Relaxed surfaces of LiCuO2 (I41/amd)

Miller indices refer to the conventional cell with roughly a = 5.4 Å, c = 9.8 Å. A slab's termination, or an adsorbate's site, needn't be the most stable one. Unless it was free, the lattice is the bulk crystal's, which may come from another functional.

A (001) slab (12 Cu, 12 Li and 24 O atoms), relaxed in r2SCAN+U:
48
Lattice="5.4354 0 0 0 5.4354 0 0 0 26.998" pbc="T T F"
O 1.221 1.359 7.13
O 4.214 1.359 7.13
Cu 0 2.72 7.231
Cu 0 5.433 7.231
O 1.224 4.077 7.414
O 4.211 4.077 7.414
Li 2.718 0.003 7.466
Li 2.718 2.714 7.466
O 2.718 0.137 9.538
O 2.718 2.58 9.538
Cu 1.354 1.359 9.771
Cu 4.081 1.359 9.771
Li 1.351 4.077 9.828
Li 4.084 4.077 9.828
O 0 0.143 10.043
O 0 2.574 10.043
O 1.504 4.077 12.006
O 3.932 4.077 12.006
Li 0 0.003 12.263
Cu 2.718 0.001 12.262
Li 0 2.715 12.263
Cu 2.718 2.717 12.262
O 1.505 1.359 12.522
O 3.93 1.359 12.522
O 0 2.864 14.476
O 0 5.289 14.476
Li 1.356 1.359 14.735
Li 4.079 1.359 14.735
Cu 1.358 4.077 14.736
Cu 4.077 4.077 14.736
O 2.718 2.863 14.992
O 2.718 5.29 14.992
O 1.215 1.359 16.955
O 4.22 1.359 16.955
Cu 0 0.005 17.227
Li 2.718 0.008 17.17
Cu 0 2.713 17.227
Li 2.718 2.71 17.17
O 1.222 4.077 17.46
O 4.214 4.077 17.46
Li 1.356 4.077 19.532
Li 4.08 4.077 19.532
O 2.718 0.135 19.584
O 2.718 2.583 19.584
Cu 1.362 1.359 19.767
Cu 4.074 1.359 19.767
O 0 0.138 19.868
O 0 2.58 19.868

A (111) slab (24 Cu, 24 Li and 48 O atoms), relaxed in r2SCAN+U with the first 34 atoms held:
96
Lattice="7.6868 0 0 -3.8434 10.6006 0 0 0 24.3661" pbc="T T F"
O 3.741 10.104 10.132
O 3.741 6.705 10.652
O 2.024 1.331 10.843
Li 0 1.605 10.84
Cu 3.843 1.605 10.84
O 5.662 1.879 10.836
Li -1.922 6.905 10.84
Cu 1.922 6.905 10.84
O 0.103 7.105 11.028
O 0.103 3.707 11.547
Cu 1.922 3.907 11.735
Li 5.765 3.907 11.735
O -2.024 8.933 11.739
Li 0 9.207 11.735
Cu 3.843 9.207 11.735
O 2.024 9.481 11.732
O 3.741 4.107 11.923
O 3.741 0.708 12.443
Cu 1.922 0.908 12.631
Li 5.765 0.908 12.631
O -1.819 5.934 12.634
Cu 0 6.209 12.631
Li 3.843 6.209 12.631
O 1.819 6.483 12.627
O 0.103 1.108 12.819
O 3.946 8.31 13.338
O 5.662 2.936 13.53
Li 0 3.21 13.526
Cu 3.843 3.21 13.526
O 2.024 3.484 13.523
Cu -1.922 8.51 13.526
Li 1.922 8.51 13.526
O -0.103 8.71 13.714
O -0.103 5.312 14.234
Li 3.646 3.481 7.443
O 1.742 3.552 7.376
O -0.167 9.077 7.378
Cu 0.008 3.516 7.527
O 5.847 3.482 7.486
Li 1.907 8.82 7.52
O 3.913 8.712 7.562
Cu -1.96 8.91 7.62
O 1.965 0.14 7.909
Cu 3.799 0.184 8.109
O 3.953 5.227 8.062
Cu 5.716 5.377 8.086
Li -0.02 0.165 8.241
O -0.099 5.367 8.212
Li 2.005 5.396 8.171
O 1.775 10.59 8.255
O -2.018 7.247 8.58
O -0.123 2.087 8.789
Cu 3.831 7.493 8.937
O 3.889 2.024 8.956
Cu 5.753 2.376 9.024
O 1.991 7.407 9.033
Li 1.868 2.504 9.055
Li 0.035 7.939 9.155
O 1.848 4.347 9.964
Cu 0.003 4.647 9.973
Li 3.907 4.866 10.024
O 0.084 9.719 9.995
Cu 1.881 9.977 9.992
O 5.912 4.861 10.124
Li -1.849 10.177 10.111
O 2.069 10.555 14.242
Li 1.994 5.239 14.255
Li 0.063 10.55 14.342
Cu 0.003 0.168 14.393
O 1.848 0.469 14.402
Cu -1.962 5.439 14.374
O 3.928 5.697 14.371
Li 3.878 7.476 15.211
Li 1.868 2.311 15.311
Cu 5.753 2.439 15.342
O -1.853 8.009 15.334
O 3.889 2.791 15.41
Cu -0.013 7.922 15.429
O -0.123 2.728 15.578
O 1.826 8.169 15.786
Li -0.02 4.651 16.125
O 5.618 4.826 16.111
Li -1.839 10.02 16.195
O 3.745 10.049 16.154
Cu 3.799 4.631 16.257
Cu 1.872 10.039 16.28
O 0.11 10.189 16.305
O 1.965 4.675 16.457
Cu 1.883 6.506 16.746
Cu 0.008 1.299 16.839
Li -1.937 6.596 16.846
O 0.069 6.704 16.804
Li 3.646 1.335 16.923
O 5.847 1.334 16.88
O 1.742 1.263 16.99
O 3.676 6.339 16.988

A (101) slab (12 Cu, 12 Li and 24 O atoms), relaxed in r2SCAN+U with the first 20 atoms held:
48
Lattice="5.4354 0 0 -2.7177 5.6379 0 0 0 28.2993" pbc="T T F"
O 0.145 4.959 11.705
O 2.572 4.959 11.705
O 1.359 2.07 11.832
O 4.077 2.516 12.078
Cu 0 1.708 13.018
Cu 2.718 1.708 13.018
Li -1.359 4.527 13.018
Cu 1.359 4.527 13.018
O 1.359 0.9 13.959
O 4.077 1.346 14.204
O 0.145 4.095 14.331
O 2.572 4.095 14.331
Li 0 0.398 15.399
Li 2.718 0.398 15.399
Li -1.359 3.217 15.399
Cu 1.359 3.217 15.399
O 0.145 2.339 16.467
O 2.572 2.339 16.467
O -1.359 5.088 16.594
O 1.359 5.534 16.84
O -1.359 5.412 7.391
O 1.359 5.512 7.421
Cu 0.005 4.439 8.079
Cu 2.713 4.439 8.079
Cu 4.077 1.532 8.248
Li 1.359 1.377 8.513
O -1.359 3.359 8.739
O 1.359 3.414 8.817
O -0.059 1.045 9.718
O 2.776 1.045 9.718
Li 0.024 2.917 10.537
Li 2.694 2.917 10.537
Cu 4.077 0.214 10.653
Li 1.359 0.389 10.869
Li 4.077 1.902 17.65
Cu 0.012 4.651 17.739
Cu 2.706 4.651 17.739
Cu 1.359 1.876 17.822
O -1.359 3.789 18.637
O 1.359 4.29 19.014
O 0.112 1.47 19.246
O 2.606 1.47 19.246
Li 4.077 0.412 19.697
Li -0.032 3.29 19.899
Li 2.749 3.29 19.899
Cu 1.359 0.422 20.118
O -2.064 4.738 21.225
O -0.654 4.738 21.225

A (312) slab (28 Cu, 28 Li and 56 O atoms), relaxed in r2SCAN+U with the first 48 atoms held:
112
Lattice="6.2587 0 0 -3.1819 14.3634 0 0 0 27.5976" pbc="T T F"
O 0.864 11.017 11.686
Li 1.949 0.253 11.813
Cu 5.079 0.253 11.813
O 2.982 3.962 11.766
Li 0.358 7.434 11.813
Cu 3.488 7.434 11.813
O -0.147 3.852 11.94
O -2.266 10.907 11.86
O 3.761 1.388 12.411
Li 1.538 5.125 12.625
Li 4.668 5.125 12.625
O 2.17 8.46 12.584
Cu -0.053 12.307 12.625
Cu 3.077 12.307 12.625
O 0.907 1.789 12.665
O -0.684 8.861 12.838
O 3.224 6.398 13.309
Cu -0.411 2.815 13.436
Li 2.719 2.815 13.436
Cu -2.002 9.997 13.436
Li 1.128 9.997 13.436
O 2.161 13.706 13.39
O 0.094 6.288 13.483
O -0.969 13.596 13.563
O 2.939 11.133 14.034
Li 0.769 0.506 14.248
Li 3.899 0.506 14.248
O 4.53 3.841 14.208
Cu -0.822 7.687 14.248
Cu 2.308 7.687 14.248
O 0.085 11.534 14.288
O 1.676 4.242 14.462
O 5.584 1.778 14.933
O -1.738 9.087 15.013
O 2.455 1.668 15.106
Cu 0.358 5.378 15.06
Li 3.488 5.378 15.06
Cu -1.233 12.559 15.06
Li 1.897 12.559 15.06
O 1.391 8.977 15.187
O -0.959 6.513 15.658
O -2.55 13.585 15.831
Cu 1.538 3.068 15.871
Cu 4.668 3.068 15.871
O 2.445 6.914 15.912
Li -0.053 10.25 15.871
Li 3.077 10.25 15.871
O 0.854 13.986 16.085
O 2.33 3.925 7.502
Li 3.889 4.946 7.848
O 3.459 1.625 8.033
Li 0.771 4.846 7.951
O -0.651 6.007 8.386
Cu 2.045 2.545 8.594
Li 5.003 2.505 8.668
O 2.071 12.83 8.788
O 3.054 6.353 8.891
O 2.668 11.651 9.232
O 0.522 3.359 9.297
Cu -1.555 7.291 9.296
Cu 1.481 7.249 9.365
Li 3.269 0.391 9.456
Li 0.088 0.161 9.573
O 4.234 3.913 9.734
O 0.026 8.247 9.701
O 1.628 1.264 9.966
O 4.845 1.17 10.23
Li -0.391 5 10.216
Cu 2.923 5.055 10.286
O 3.684 8.501 10.315
Cu 1.222 12.136 10.277
Li -1.921 12.159 10.419
O 1.424 5.988 10.772
O -0.242 13.07 10.875
Cu 0.745 2.567 10.963
Cu 3.962 2.618 11.028
Li -0.89 9.461 10.973
Li 2.495 9.794 11.2
O 3.252 13.495 11.231
O 4.834 6.392 11.264
O -1.355 11.415 16.453
Cu 2.577 0.674 16.647
Li 5.821 0.777 16.554
O 0.563 4.422 16.645
O 3.518 4.228 16.695
Cu 1.165 7.928 16.696
Li 4.461 8.105 16.801
O 1.328 1.863 17.248
Li 2.138 5.435 17.247
O 2.25 11.878 17.283
O -0.098 9.031 17.36
O 4.867 2.301 17.534
Li -0.546 5.733 17.595
Cu -2.36 12.802 17.574
Cu 0.665 12.82 17.569
O -0.834 13.795 18.019
O 1.048 6.771 18.108
O 3.423 9.579 18.114
Li -1.049 10.494 18.1
Li 0.216 3.189 18.214
Cu 3.868 3.485 18.42
Cu 1.902 10.549 18.527
O 0.435 11.564 18.871
O -1.542 7.354 19.024
O -0.896 4.604 19.226
Cu 0.086 8.223 19.192
O 2.734 4.442 19.396
Cu 3.115 8.252 19.361
Li 1.339 5.734 19.721
Cu 4.007 5.741 19.726
O 1.561 9.189 19.733
O 2.775 6.841 20.448

A (321) slab (28 Cu, 28 Li and 56 O atoms), relaxed in r2SCAN+U with the first 44 atoms held:
112
Lattice="6.2587 0 0 0.7167 15.6462 0 0 0 24.4124" pbc="T T F"
Li 1.949 0.998 10.382
Cu 5.079 0.998 10.382
Cu 2.308 8.821 10.382
Cu 5.437 8.821 10.382
O 3.761 2.264 10.596
O 0.907 2.724 10.713
O 4.521 10.39 10.673
O 1.391 10.339 10.872
Li 2.719 3.939 11.127
Cu 5.848 3.939 11.127
Li 3.077 11.762 11.127
Li 6.206 11.762 11.127
O 4.762 13.184 11.381
O 4.53 5.153 11.541
O 1.633 13.134 11.581
O 1.676 5.614 11.657
Cu 0.358 6.879 11.872
Li 3.488 6.879 11.872
Cu 0.717 14.702 11.872
Cu 3.846 14.702 11.872
O 5.299 8.144 12.087
O 5.343 0.624 12.163
O 2.445 8.604 12.203
O 2.213 0.574 12.363
Li 0.769 1.996 12.617
Li 3.899 1.996 12.617
Cu 1.128 9.819 12.617
Li 4.257 9.819 12.617
O 5.584 3.419 12.872
O 6.068 11.034 13.031
O 2.455 3.368 13.071
O 3.215 11.494 13.148
Cu 1.538 4.937 13.362
Cu 4.668 4.937 13.362
Cu 1.897 12.76 13.362
Li 5.026 12.76 13.362
O 6.838 14.025 13.577
O 0.622 6.505 13.654
O 3.984 14.485 13.694
O 3.752 6.455 13.853
Cu 1.949 0.054 14.107
Li 5.079 0.054 14.107
Li 2.308 7.877 14.107
Li 5.437 7.877 14.107
O 3.918 3.575 7.204
O 1.157 3.856 7.224
Li 5.588 4.674 7.334
Cu 2.666 4.922 7.349
O 4.788 11.829 7.292
O 1.597 6.45 7.412
O 4.079 6.124 7.55
Cu 6.382 12.855 7.511
O 1.701 13.796 7.545
Cu 3.338 12.939 7.609
O 4.693 14.327 7.828
Li 3.272 0.466 8.069
Li 0.278 0.368 8.172
Cu 2.997 7.427 8.156
Li 0.431 7.917 8.155
O 1.75 1.514 8.482
O 4.883 1.397 8.604
O 2.084 8.931 8.56
O 5.73 9.576 8.713
Cu 3.873 2.94 8.891
Cu 0.944 3.081 8.871
Cu 4.406 10.796 8.861
O 2.826 11.741 8.947
Li 1.158 10.629 8.961
O 6.321 12.628 9.33
O 3.002 4.478 9.358
O 6.108 4.499 9.384
Li 1.345 5.694 9.626
Li 4.532 5.772 9.606
Li 1.776 13.7 9.631
Cu 4.916 13.782 9.614
O 3.577 7.558 9.942
O 6.442 7.295 10.084
O 3.566 14.889 10.072
O 0.811 15.344 10.15
O 0.893 9.246 14.334
O 0.563 1.198 14.476
O 3.976 9.346 14.461
O 4.097 1.808 14.612
Cu 2.684 2.972 14.836
Li 5.839 2.984 14.837
Cu 6.306 10.768 14.849
Cu 3.11 10.872 14.855
O 1.321 4.221 15.044
O 4.739 4.627 15.18
O 2.191 12.465 15.204
Li 6.24 5.879 15.456
O 5.326 12.222 15.465
Li 6.648 13.719 15.491
Li 3.953 13.746 15.556
Cu 3.494 5.903 15.667
O 5.434 15.079 16.023
O 2.623 15.385 15.968
O 2.499 7.383 16.105
O 5.367 7.506 16.122
Cu 3.711 0.849 16.202
Cu 0.822 1.189 16.327
Li 0.806 8.487 16.306
Cu 3.953 8.591 16.342
O 2.765 2.362 16.602
O 6.633 10.373 16.641
O 3.124 10.315 16.662
Cu 4.892 10.768 16.814
O 6.152 2.572 16.862
Li 4.445 3.573 16.916
Li 1.731 11.53 16.857
Li 1.559 3.862 17.012
O 3.157 5.005 17.173

A (211) slab (20 Cu, 20 Li and 40 O atoms), relaxed in r2SCAN+U with the first 32 atoms held:
80
Lattice="6.2587 0 0 -0.8217 9.8784 0 0 0 27.0589" pbc="T T F"
Li 0.769 1.299 11.203
Li 3.899 1.299 11.203
Cu 0.358 6.238 11.203
Li 3.488 6.238 11.203
O 5.299 7.457 11.606
O 5.584 2.667 11.669
O 2.445 7.894 11.791
O 2.455 2.587 11.858
Cu 1.538 4.093 12.383
Cu 4.668 4.093 12.383
Cu 1.128 9.033 12.383
Li 4.257 9.033 12.383
O 0.622 5.6 12.908
O 0.631 0.293 12.976
O 3.752 5.52 13.097
O 4.036 0.73 13.16
Cu 2.719 1.949 13.563
Li 5.848 1.949 13.563
Li 2.308 6.888 13.563
Li 5.437 6.888 13.563
O 1.401 3.167 13.966
O 0.864 8.256 14.03
O 4.806 3.604 14.151
O 3.993 8.176 14.219
Li 0.358 4.743 14.743
Cu 3.488 4.743 14.743
Cu -0.053 9.682 14.743
Cu 3.077 9.682 14.743
O 2.982 1.31 15.268
O 2.17 5.881 15.336
O 6.112 1.23 15.457
O 5.575 6.319 15.521
O 4.985 7.124 7.215
Li 0.386 8.109 7.716
Cu 3.703 8.098 7.848
O 2.163 9.035 8.272
O 5.316 9.324 8.396
O -0.021 4.429 8.551
Li 4.999 5.838 8.623
Li 2.26 0.96 8.915
Li 1.466 5.594 8.948
Cu 5.234 0.925 8.975
O 3.088 6.897 9.184
O 0.521 2.01 9.309
O 3.887 2.013 9.325
O 0.173 6.98 9.516
Cu 5.837 3.439 9.957
Cu 2.257 8.384 9.997
Cu 5.374 8.397 10.034
Li 3.084 3.509 10.186
O 4.626 4.68 10.643
O 4.245 9.685 10.585
O 1.308 9.795 10.726
O 1.736 5.024 10.812
Li 4.51 2.432 15.761
Li 1.558 2.668 15.932
Li 1.12 7.487 15.913
Cu 4.199 7.483 15.902
O 2.948 8.742 16.332
O 3.191 3.945 16.391
O 0.202 9.204 16.501
O 0.46 4.119 16.917
Li 2.83 0.384 17.092
Cu 5.941 0.381 17.101
Cu 2.201 5.344 17.113
Cu 5.392 5.378 17.168
O 4.531 1.468 17.536
O 4.284 6.775 17.589
O 1.324 6.71 17.802
Li 3.611 3.149 18.086
Li -0.247 7.779 18.13
Li 2.692 7.965 18.217
O 1.846 2.443 18.49
Cu 0.191 3.239 18.508
O 5.019 4.336 18.633
O 5.316 9.438 18.778
O 1.993 9.871 19.066
Cu 1.184 0.88 19.224
Cu 4.398 0.929 19.33
O 5.982 1.911 19.767
